Relaxed surfaces of RbCB4N3 (P-6m2)

Miller indices refer to the conventional cell with roughly a = 5.1 Å, c = 5.8 Å. A slab's termination, or an adsorbate's site, needn't be the most stable one. Unless it was free, the lattice is the bulk crystal's, which may come from another functional.

A (0001) slab (12 B, 3 C, 9 N and 3 Rb atoms), relaxed in r2SCAN+rVV10 with the first 9 atoms held:
27
Lattice="5.1173 0 0 -2.5586 4.4317 0 0 0 30.625" pbc="T T F"
N 1.277 0.737 13.84
N 3.841 0.737 13.84
B 0 1.469 13.84
B 2.559 1.477 13.84
C 0 2.954 13.84
N 2.559 2.958 13.84
B -1.287 3.697 13.84
B 1.287 3.697 13.84
Rb 0 2.954 16.785
N 1.274 0.736 8.049
N 3.843 0.736 8.049
B 0 1.458 7.992
B 2.559 1.477 8.027
C 0 2.954 7.966
N 2.559 2.96 8.049
B -1.296 3.703 7.992
B 1.296 3.703 7.992
Rb 0 2.954 10.868
N 1.277 0.737 19.736
N 3.841 0.737 19.736
B 0 1.467 19.743
B 2.559 1.477 19.739
N 2.559 2.958 19.736
B -1.288 3.698 19.743
B 1.288 3.698 19.743
C 0 2.954 19.761
Rb 0 2.954 22.649
